Relaxed structures from a DFT study of an O vacancy near the interface of Al2O3 on Si(001)

They can include metastable forms and reference structures, such as a clean host or a free molecule. Learned potentials proposed many of the starting structures, and made any amorphous part.

A periodic cell (Al54H4O92Si104), relaxed in r2SCAN:
254
Lattice="10.8885 0 0 0 10.8885 0 0.0498 0.3116 31.9149" pbc="T T T"
O 1.449 4.249 0.028
O 4.027 7.093 0.102
Si 8.364 2.583 0.547
Si 0.236 5.301 0.523
Si 5.099 5.922 0.529
Si 5.996 10.433 0.49
Si 7.726 8.765 0.633
Si 10.689 0.439 0.679
Si 2.558 3.192 0.692
Si 3.037 8.257 0.708
Si 6.858 1.341 1.836
Si 1.377 6.967 1.804
Si 6.796 6.976 1.835
Si 9.56 4.169 1.868
Si 9.484 9.697 1.877
Si 1.423 1.553 1.953
Si 4.097 4.345 1.981
Si 4.304 9.681 1.995
Si 5.506 2.841 3.147
Si 2.832 0.157 3.228
Si 8.197 5.592 3.156
Si 0.025 8.316 3.168
Si 8.196 0.138 3.342
Si 10.887 2.858 3.317
Si 2.699 5.664 3.308
Si 5.533 8.271 3.368
Si 6.847 4.219 4.538
Si 1.407 9.677 4.545
Si 4.146 1.54 4.593
Si 1.372 4.25 4.638
Si 9.548 6.959 4.557
Si 9.556 1.503 4.676
Si 4.097 6.962 4.67
Si 6.871 9.644 4.702
Si 5.481 5.562 5.944
Si 0.06 0.127 5.958
Si 5.478 0.16 5.984
Si 2.759 2.876 5.96
Si 8.182 2.892 5.974
Si 0.009 5.614 5.968
Si 2.737 8.34 5.976
Si 8.235 8.284 6.008
Si 1.402 1.501 7.326
Si 6.839 1.521 7.348
Si 4.122 4.227 7.318
Si 9.546 4.247 7.336
Si 6.835 6.923 7.331
Si 1.386 6.968 7.334
Si 4.101 9.686 7.339
Si 9.597 9.668 7.335
Si 2.742 0.142 8.705
Si 8.224 0.144 8.682
Si 0.022 2.862 8.679
Si 5.465 2.882 8.692
Si 2.764 5.591 8.672
Si 8.194 5.589 8.711
Si 0.044 8.326 8.707
Si 5.471 8.306 8.68
Si 4.108 1.51 10.032
Si 1.389 4.232 10.024
Si 9.555 6.981 10.046
Si 6.855 9.666 10.032
Si 9.56 1.504 10.079
Si 6.833 4.226 10.065
Si 4.121 6.937 10.058
Si 1.383 9.675 10.09
Si 5.508 0.174 11.359
Si 2.73 2.85 11.378
Si 8.164 2.851 11.432
Si 0.029 5.612 11.367
Si 5.515 5.607 11.437
Si 2.747 8.286 11.414
Si 8.198 8.318 11.433
Si 10.903 0.138 11.471
Si 4.138 4.177 12.695
Si 9.521 4.287 12.703
Si 4.17 9.675 12.664
Si 1.389 1.522 12.801
Si 6.816 1.481 12.831
Si 1.364 6.932 12.781
Si 6.887 6.96 12.846
Si 9.503 9.679 12.85
Si 2.796 5.517 14.016
Si 2.841 10.986 14.041
Si 10.823 2.941 14.054
Si 5.516 8.413 14.098
Si 5.435 2.861 14.16
Si 8.244 5.559 14.225
Si 10.859 8.273 14.167
Si 8.129 0.143 14.274
Si 4.142 6.962 15.259
Si 1.417 4.183 15.376
Si 1.419 9.685 15.357
Si 4.095 1.456 15.535
Si 9.476 1.656 15.514
Si 6.8 4.189 15.551
Si 9.57 6.927 15.675
Si 6.749 9.671 15.719
Si 0.43 0.603 16.414
Si 2.152 2.265 16.532
Si 2.654 8.138 16.588
Si 5.664 5.901 16.671
Si 0.491 5.808 16.757
Si 7.932 2.714 17.049
Si 7.959 8.087 17.025
Si 5.572 0.417 17.1
O 1.525 7.042 17.094
O 6.821 6.911 17.321
O 6.963 1.348 17.52
H 0.104 0.329 17.838
H 4.869 5.363 17.794
O 3.545 8.665 17.815
O 2.258 2.347 18.177
O 0.405 5.122 18.257
O 8.531 8.742 18.384
O 8.246 3.323 18.488
O 5.162 0.366 18.729
O 1.608 10.192 19.238
Al 1.696 1.01 19.277
Al 1.18 3.745 19.275
Al 7.045 0.861 19.411
O 2.695 4.54 19.503
Al 3.646 8.215 19.466
O 8.813 0.579 19.647
O 5.331 7.552 19.635
O 0.388 2.165 19.661
Al 0.663 6.275 19.774
O 5.551 4.604 19.861
O 7.905 5.613 19.857
Al 8.661 9.601 19.93
Al 6.258 6.143 20.034
O 1.985 7.563 19.975
Al 7.546 3.788 20.145
O 6.888 10.121 20.267
O 6.596 2.238 20.354
Al 1.036 9.078 20.406
Al 4.442 11.085 20.419
O 2.942 1.112 20.538
Al 9.867 1.665 20.588
Al 3.988 4.372 20.569
O 0.426 4.727 20.644
Al 9.127 6.625 20.667
O 4.226 9.379 20.692
O 10.239 9.516 20.763
Al 5.99 8.692 20.973
O 9.082 3.174 21.143
O 8.089 8.117 21.082
O 4.189 3.043 21.71
O 6.124 6.619 21.787
O 5.243 0.695 21.942
O 10.644 0.912 21.978
O 3.439 5.506 21.963
Al 2.861 1.919 22.106
Al 5.88 2.471 22.104
O 6.94 4.032 22.082
Al 10.435 4.458 22.151
O 9.07 5.692 22.24
O 1.43 9.336 22.155
O 1.549 3.095 22.394
Al 10.612 10.041 22.53
O 6.221 9.13 22.737
Al 4.666 6.462 22.755
O 7.401 1.647 22.929
Al 2.192 4.653 22.929
Al 8.229 8.417 22.883
Al 6.687 10.914 22.915
Al 8.346 3.112 22.969
O 0.729 5.601 23.092
Al 7.247 5.564 23.103
O 10.028 8.306 23.174
O 8.386 10.197 23.214
O 3.991 7.967 23.265
O 2.214 0.883 23.358
O 10.09 3.153 23.425
Al 2.457 8.807 23.443
Al 0.451 1.799 23.491
O 5.338 2.715 24.001
O 5.507 5.566 23.987
Al 0.038 6.995 23.964
O 7.673 7.144 23.967
O 10.724 10.869 24.223
O 7.982 4.341 24.318
Al 5.008 9.172 24.289
O 3.014 4.136 24.396
O 5.778 10.817 24.523
O 1.477 7.873 24.579
Al 4.767 4.198 24.7
O 3.246 9.764 24.764
Al 9.122 10.511 24.83
Al 2.189 0.476 25.116
Al 5.115 1.413 25.12
O 1.072 2.067 25.294
O 10.255 6.184 25.376
Al 8.885 5.069 25.602
O 3.485 1.595 25.729
Al 7.418 7.679 25.654
O 5.727 8.276 25.651
O 8.553 9.067 25.688
Al 2.329 3.197 25.842
O 8.566 0.623 26.194
Al 2.025 8.458 26.207
O 1.443 10.242 26.426
O 4.488 4.341 26.48
O 1.857 4.94 26.516
O 7.727 6.096 26.452
O 5.9 2.022 26.59
O 9.892 4.234 26.817
O 3.487 7.444 26.763
Al 0.296 5.76 26.92
Al 3.392 5.708 27.057
Al 7.378 1.384 27.202
O 0.824 7.538 27.189
Al 5.196 8.111 27.418
Al 8.239 9.764 27.361
O 2.725 2.913 27.744
Al 4.726 2.869 27.676
O 7.274 8.294 27.677
Al 0.414 10.875 27.735
Al 9.693 2.995 28.004
O 9.949 9.73 27.952
O 7.983 2.666 28.191
Al 7.629 6.594 28.175
O 7.069 10.895 28.229
O 10.623 1.528 28.34
O 5.672 6.554 28.272
O 4.695 9.438 28.365
O 9.459 6.884 28.516
Al 10.655 8.142 28.482
O 0.539 5.233 28.683
O 4.429 1.36 28.773
O 3.325 5.29 28.844
Al 2.701 1.547 28.946
Al 1.921 4.197 28.907
O 1.8 10.941 28.928
O 5.607 3.785 28.951
Al 5.459 10.763 29.117
O 7.973 5.237 29.304
Al 5.009 5.408 29.415
Al 7.287 3.652 29.534
Al 9.829 5.418 29.619
O 9.926 3.528 29.692
O 1.654 2.688 29.911
O 0.561 8.584 29.896
Al 10.854 2.078 30.188
Al 1.403 9.946 30.374
O 5.699 10.923 30.837
O 0.394 0.43 31.031
O 5.527 5.553 31.035
O 7.535 3.164 31.152
O 10.298 6.031 31.166
H 8.194 8.699 31.162
H 3.432 2.882 31.534
O 2.63 9.622 31.492
O 9.782 1.986 31.881

A periodic cell (Al54H4O92Si104), relaxed in r2SCAN:
254
Lattice="10.8885 0 0 0 10.8885 0 0.0498 0.3116 31.9149" pbc="T T T"
O 1.454 4.248 0.025
O 4.034 7.092 0.101
Si 8.368 2.579 0.546
Si 0.239 5.297 0.521
Si 5.106 5.92 0.528
Si 6.003 10.43 0.488
Si 7.734 8.763 0.632
Si 10.694 0.436 0.679
Si 2.563 3.191 0.688
Si 3.042 8.255 0.706
Si 6.864 1.338 1.837
Si 1.382 6.964 1.801
Si 6.804 6.974 1.834
Si 1.43 1.551 1.95
Si 9.566 4.166 1.868
Si 9.491 9.695 1.879
Si 4.103 4.342 1.979
Si 4.31 9.68 1.993
Si 5.513 2.84 3.147
Si 2.841 0.158 3.227
Si 8.205 5.591 3.156
Si 0.033 8.315 3.168
Si 8.204 0.137 3.343
Si 0.007 2.857 3.316
Si 2.706 5.662 3.306
Si 5.541 8.27 3.366
Si 6.856 4.218 4.539
Si 1.416 9.676 4.545
Si 4.154 1.54 4.594
Si 1.381 4.25 4.638
Si 9.557 6.958 4.557
Si 9.565 1.502 4.677
Si 4.105 6.961 4.668
Si 6.879 9.643 4.702
Si 5.491 5.563 5.944
Si 0.071 0.128 5.959
Si 5.488 0.16 5.984
Si 2.769 2.878 5.962
Si 8.193 2.892 5.974
Si 0.019 5.614 5.968
Si 2.747 8.34 5.976
Si 8.244 8.284 6.008
Si 1.412 1.502 7.328
Si 6.849 1.521 7.349
Si 4.132 4.229 7.32
Si 9.558 4.247 7.336
Si 6.846 6.923 7.332
Si 1.397 6.968 7.335
Si 4.111 9.686 7.34
Si 9.607 9.669 7.336
Si 2.754 0.143 8.706
Si 8.235 0.146 8.685
Si 0.034 2.865 8.682
Si 5.477 2.884 8.693
Si 2.776 5.595 8.676
Si 8.206 5.59 8.71
Si 0.055 8.326 8.707
Si 5.483 8.307 8.682
Si 4.122 1.511 10.033
Si 1.404 4.233 10.027
Si 9.567 6.981 10.046
Si 6.867 9.667 10.035
Si 9.571 1.507 10.081
Si 6.845 4.228 10.065
Si 4.134 6.942 10.063
Si 1.394 9.677 10.089
Si 5.522 0.177 11.364
Si 2.746 2.849 11.382
Si 8.175 2.855 11.436
Si 0.043 5.615 11.368
Si 5.53 5.609 11.438
Si 2.76 8.296 11.418
Si 8.211 8.318 11.434
Si 0.028 0.141 11.47
Si 4.16 4.174 12.696
Si 9.536 4.29 12.704
Si 4.18 9.689 12.674
Si 1.403 1.52 12.805
Si 6.83 1.482 12.839
Si 1.379 6.937 12.781
Si 6.9 6.962 12.849
Si 9.519 9.682 12.847
Si 2.814 5.517 14.005
Si 10.837 2.939 14.051
Si 5.526 8.419 14.097
Si 2.854 10.997 14.063
Si 5.452 2.862 14.173
Si 8.265 5.564 14.226
Si 10.876 8.283 14.167
Si 8.148 0.141 14.277
Si 4.154 6.961 15.251
Si 1.425 4.196 15.361
Si 1.438 9.681 15.374
Si 9.502 1.649 15.518
Si 4.1 1.476 15.568
Si 6.832 4.185 15.554
Si 9.585 6.944 15.67
Si 6.758 9.677 15.717
Si 0.465 0.611 16.43
Si 2.161 2.308 16.572
Si 2.67 8.122 16.599
Si 5.682 5.896 16.651
Si 0.491 5.81 16.75
Si 7.965 8.091 17.02
Si 5.589 0.423 17.105
Si 7.966 2.703 17.055
O 1.559 7.012 17.126
O 6.84 6.903 17.298
O 6.975 1.357 17.527
H 4.882 5.354 17.766
O 3.583 8.672 17.8
H 0.125 0.331 17.852
O 2.22 2.437 18.234
O 0.365 5.064 18.204
O 8.526 8.749 18.378
O 8.325 3.3 18.49
O 5.18 0.36 18.739
O 1.601 10.145 19.244
Al 1.664 0.967 19.266
Al 1.035 3.693 19.251
Al 7.035 0.855 19.426
Al 3.716 8.23 19.454
O 8.801 0.56 19.643
O 2.426 4.754 19.645
O 5.406 7.582 19.615
O 0.343 2.093 19.66
O 5.352 4.702 19.826
Al 0.935 6.136 19.798
O 7.898 5.564 19.875
Al 8.663 9.576 19.938
O 2.113 7.547 19.995
Al 6.247 6.121 20.05
Al 7.662 3.744 20.156
O 6.585 2.28 20.312
O 6.907 10.125 20.31
Al 1.019 8.982 20.386
Al 4.419 11.084 20.419
O 2.908 1.1 20.526
Al 9.851 1.596 20.618
Al 3.848 4.458 20.587
O 0.188 4.669 20.581
Al 9.209 6.562 20.649
O 4.255 9.38 20.698
O 10.243 9.527 20.766
Al 6.015 8.683 20.976
O 8.115 8.08 21.073
O 9.067 3.093 21.187
O 4.124 3.069 21.658
O 6.116 6.619 21.794
O 5.229 0.722 21.915
O 10.647 0.893 22.009
O 3.398 5.533 22.027
Al 2.805 1.941 22.079
Al 5.842 2.499 22.061
O 6.927 4.038 22.06
O 1.432 9.301 22.145
Al 10.438 4.409 22.187
O 9.07 5.656 22.249
O 1.502 3.14 22.368
Al 10.633 10.018 22.526
O 6.22 9.128 22.735
Al 4.67 6.465 22.773
O 7.367 1.648 22.914
Al 8.236 8.408 22.866
Al 6.676 10.915 22.889
Al 8.32 3.096 22.985
Al 2.179 4.652 22.988
O 0.715 5.593 23.078
Al 7.251 5.562 23.088
O 10.029 8.302 23.182
O 8.378 10.193 23.21
O 3.998 7.966 23.279
O 2.186 0.922 23.359
Al 2.457 8.786 23.437
Al 0.417 1.764 23.533
O 10.065 3.123 23.47
O 5.303 2.721 23.969
O 5.505 5.562 23.997
Al 10.919 6.987 23.962
O 7.674 7.14 23.958
O 10.728 10.845 24.237
O 7.957 4.331 24.32
Al 5.007 9.178 24.282
O 3.003 4.11 24.425
O 5.768 10.822 24.503
O 1.48 7.851 24.579
Al 4.764 4.195 24.709
O 3.238 9.778 24.732
Al 9.115 10.492 24.824
Al 2.19 0.46 25.111
Al 5.106 1.418 25.095
O 1.057 2.044 25.326
O 10.254 6.164 25.369
Al 8.876 5.058 25.597
Al 7.411 7.672 25.642
O 5.723 8.281 25.65
O 3.481 1.584 25.726
O 8.549 9.054 25.691
Al 2.322 3.17 25.865
O 8.562 0.615 26.181
Al 2.011 8.437 26.213
O 7.724 6.093 26.447
O 1.45 10.221 26.428
O 4.493 4.339 26.488
O 1.854 4.925 26.532
O 5.897 2.025 26.567
O 9.882 4.226 26.817
O 3.48 7.436 26.763
Al 0.288 5.744 26.921
Al 3.392 5.701 27.064
Al 7.371 1.376 27.184
O 0.81 7.521 27.189
Al 5.197 8.107 27.419
Al 8.234 9.754 27.36
O 2.73 2.902 27.747
Al 4.73 2.86 27.673
O 7.264 8.288 27.684
Al 0.414 10.866 27.73
O 9.946 9.723 27.949
Al 9.686 2.981 28
O 7.976 2.652 28.184
Al 7.624 6.587 28.172
O 7.062 10.889 28.216
O 10.621 1.518 28.338
O 5.665 6.542 28.266
O 4.69 9.427 28.373
O 9.45 6.878 28.521
Al 10.647 8.133 28.484
O 0.53 5.223 28.686
O 4.433 1.351 28.768
O 3.322 5.282 28.85
Al 2.704 1.539 28.949
Al 1.916 4.191 28.905
O 1.8 10.936 28.926
O 5.606 3.774 28.953
Al 5.46 10.754 29.115
O 7.967 5.225 29.298
Al 5.009 5.398 29.416
Al 7.287 3.638 29.532
Al 9.822 5.408 29.619
O 9.918 3.515 29.689
O 1.652 2.682 29.909
O 0.563 8.578 29.892
Al 10.852 2.069 30.184
Al 1.404 9.939 30.371
O 5.707 10.92 30.834
O 0.394 0.423 31.03
O 5.531 5.551 31.034
O 7.537 3.158 31.153
O 10.296 6.021 31.166
H 8.204 8.698 31.162
H 3.437 2.882 31.528
O 2.632 9.618 31.489
O 9.786 1.982 31.881

A periodic cell (Al54H4O92Si104, charge +1, net moment 1 μB), relaxed in r2SCAN:
254
Lattice="10.8885 0 0 0 10.8885 0 0.0498 0.3116 31.9149" pbc="T T T"
O 4.041 7.055 0.091
Si 0.25 5.272 0.524
Si 5.112 5.888 0.539
Si 6.016 10.41 0.475
Si 8.361 2.552 0.551
Si 7.738 8.732 0.628
Si 10.694 0.407 0.688
Si 2.567 3.169 0.683
Si 3.054 8.224 0.697
Si 6.869 1.303 1.844
Si 1.394 6.934 1.804
Si 6.813 6.941 1.837
Si 1.436 1.524 1.949
Si 9.578 4.13 1.869
Si 9.495 9.658 1.882
Si 4.107 4.308 1.984
Si 4.321 9.65 1.982
Si 2.848 0.12 3.225
Si 5.516 2.801 3.155
Si 8.215 5.553 3.16
Si 0.039 8.276 3.174
Si 0.012 2.819 3.324
Si 2.712 5.626 3.314
Si 8.21 0.098 3.351
Si 5.545 8.237 3.367
Si 6.867 4.175 4.545
Si 4.162 1.494 4.601
Si 1.39 4.208 4.648
Si 9.567 6.915 4.566
Si 1.427 9.633 4.55
Si 9.575 1.458 4.686
Si 4.115 6.92 4.676
Si 6.887 9.601 4.711
Si 0.081 0.079 5.97
Si 5.495 0.114 5.997
Si 2.778 2.828 5.971
Si 8.201 2.845 5.985
Si 5.501 5.516 5.952
Si 0.027 5.568 5.982
Si 8.252 8.238 6.018
Si 2.754 8.292 5.988
Si 1.427 1.447 7.341
Si 4.146 4.173 7.33
Si 6.858 6.871 7.344
Si 9.62 9.616 7.349
Si 6.862 1.471 7.364
Si 9.569 4.195 7.352
Si 1.407 6.915 7.354
Si 4.122 9.634 7.353
Si 2.766 0.086 8.725
Si 8.248 0.091 8.7
Si 0.047 2.806 8.695
Si 5.489 2.828 8.713
Si 2.789 5.53 8.688
Si 8.215 5.535 8.728
Si 0.062 8.27 8.729
Si 5.493 8.251 8.695
Si 1.422 4.162 10.047
Si 6.881 9.607 10.05
Si 4.141 1.445 10.056
Si 9.593 1.445 10.097
Si 6.859 4.171 10.088
Si 4.148 6.875 10.072
Si 9.572 6.923 10.073
Si 1.408 9.615 10.113
Si 2.761 2.771 11.406
Si 8.197 2.791 11.446
Si 0.06 5.547 11.377
Si 2.773 8.216 11.43
Si 5.538 10.994 11.387
Si 5.541 5.555 11.461
Si 8.212 8.26 11.461
Si 0.046 10.968 11.497
Si 4.17 4.109 12.708
Si 9.563 4.222 12.717
Si 4.203 9.59 12.686
Si 1.439 1.434 12.849
Si 6.862 1.414 12.847
Si 1.391 6.859 12.8
Si 6.898 6.912 12.889
Si 9.527 9.62 12.871
Si 2.817 5.439 14.025
Si 10.873 2.868 14.059
Si 2.882 10.869 14.081
Si 5.487 2.799 14.154
Si 8.29 5.509 14.214
Si 10.889 8.203 14.172
Si 5.514 8.35 14.165
Si 8.165 10.97 14.305
Si 4.137 6.855 15.313
Si 1.456 4.105 15.398
Si 1.446 9.554 15.417
Si 4.176 1.369 15.514
Si 9.54 1.59 15.526
Si 6.869 4.135 15.524
Si 9.575 6.902 15.684
Si 6.77 9.637 15.768
Si 0.5 0.525 16.429
Si 2.226 2.154 16.433
Si 0.424 5.697 16.729
Si 5.733 5.821 16.658
Si 2.659 8.007 16.676
Si 8.035 2.7 17.006
Si 7.97 8.046 17.049
Si 5.648 0.438 17.111
O 1.556 6.846 17.449
O 6.854 6.847 17.36
O 7.032 1.386 17.55
H 4.963 5.222 17.763
O 3.626 8.657 17.785
H 0.181 0.255 17.871
O 2.411 2.29 18.134
O 0.272 4.936 18.243
O 8.44 3.346 18.419
O 8.572 8.697 18.413
O 5.222 0.464 18.768
Al 1.24 3.511 18.799
Al 1.69 0.82 19.172
Al 1.302 6.259 19.276
O 1.596 10.002 19.305
Al 7.088 0.959 19.417
Al 3.812 8.344 19.457
O 8.875 0.666 19.621
O 0.474 2.106 19.563
O 2.228 4.705 19.697
O 5.493 7.669 19.654
O 5.195 4.838 19.841
O 7.916 5.611 19.881
Al 8.713 9.668 19.885
O 2.335 7.533 19.999
Al 7.915 3.797 20.089
Al 6.237 6.148 20.067
O 10.786 6.984 20.136
O 6.738 2.431 20.305
O 7.005 10.217 20.289
Al 4.415 0.307 20.409
Al 0.962 8.785 20.407
O 2.846 1.102 20.514
Al 9.976 1.683 20.558
Al 3.745 4.522 20.623
Al 9.13 6.645 20.731
O 4.333 9.493 20.688
O 10.23 9.545 20.767
Al 6.079 8.814 20.926
O 9.458 3.359 20.992
O 8.101 8.114 21.097
O 4.04 3.098 21.634
O 5.324 0.816 21.833
O 6.153 6.564 21.832
O 10.616 0.943 22.011
Al 2.577 2.087 21.962
Al 5.867 2.578 22.012
O 3.361 5.611 22.031
O 1.332 3.441 22.078
O 7.051 4.051 22.13
O 1.385 9.248 22.148
O 9.141 5.679 22.249
Al 10.435 4.333 22.292
Al 10.599 10.027 22.496
O 6.227 9.167 22.707
Al 4.674 6.51 22.763
O 7.409 1.68 22.902
Al 8.182 8.461 22.889
Al 6.686 10.967 22.862
Al 2.135 4.762 22.973
O 0.652 5.653 23.046
Al 7.207 5.606 23.133
O 9.98 8.329 23.191
O 8.362 10.232 23.215
O 2.036 1.163 23.339
Al 8.211 3.135 23.265
O 3.998 7.998 23.288
Al 2.441 8.79 23.431
O 9.982 3.088 23.543
Al 0.25 1.663 23.671
O 5.322 2.775 23.933
O 5.449 5.58 24.009
Al 10.876 7.033 23.978
O 7.648 7.185 23.993
O 10.678 10.834 24.236
Al 4.983 9.245 24.259
O 2.919 4.063 24.354
O 7.91 4.423 24.437
O 5.764 10.879 24.459
O 1.469 7.872 24.598
O 3.226 9.929 24.563
Al 4.68 4.208 24.684
Al 9.039 10.569 24.842
Al 2.182 0.506 25.083
Al 5.09 1.468 25.061
O 0.983 2.027 25.409
O 10.232 6.195 25.385
O 3.456 1.64 25.679
Al 8.844 5.14 25.695
Al 7.346 7.734 25.676
O 5.663 8.344 25.659
O 8.431 9.175 25.75
Al 2.268 3.19 25.882
O 8.571 0.889 26.016
Al 1.931 8.414 26.265
O 1.452 10.213 26.403
O 5.859 2.06 26.545
O 4.414 4.345 26.457
O 1.824 4.961 26.47
O 7.68 6.169 26.489
O 3.423 7.454 26.78
O 9.857 4.258 26.852
Al 0.274 5.734 26.943
Al 7.364 1.432 27.12
Al 3.345 5.708 27.087
O 0.745 7.516 27.218
Al 5.13 8.124 27.437
Al 8.188 9.707 27.473
Al 4.689 2.875 27.665
Al 0.41 10.869 27.725
O 2.679 2.922 27.757
O 7.198 8.29 27.752
O 9.921 9.728 27.946
Al 9.661 2.971 28.008
O 7.056 10.928 28.146
O 7.943 2.671 28.183
Al 7.568 6.595 28.229
O 10.59 1.503 28.345
O 5.594 6.547 28.269
O 4.661 9.47 28.363
Al 10.604 8.132 28.529
O 9.397 6.894 28.568
O 4.406 1.368 28.749
O 0.52 5.228 28.696
O 5.569 3.788 28.935
O 3.279 5.28 28.866
O 1.791 10.925 28.91
Al 2.676 1.54 28.95
Al 1.881 4.189 29.012
Al 5.448 10.787 29.104
O 7.933 5.216 29.312
Al 4.966 5.399 29.436
Al 7.242 3.632 29.546
Al 9.792 5.397 29.641
O 9.912 3.51 29.688
O 1.625 2.65 29.934
O 0.55 8.585 29.903
Al 10.817 2.045 30.207
Al 1.412 9.935 30.379
O 5.742 10.929 30.81
O 0.396 0.402 31.033
O 5.534 5.519 31.036
O 7.531 3.132 31.15
O 10.299 6.007 31.173
H 8.208 8.665 31.156
H 3.443 2.865 31.518
O 2.658 9.581 31.464
O 9.776 1.949 31.873
O 1.519 4.543 31.901
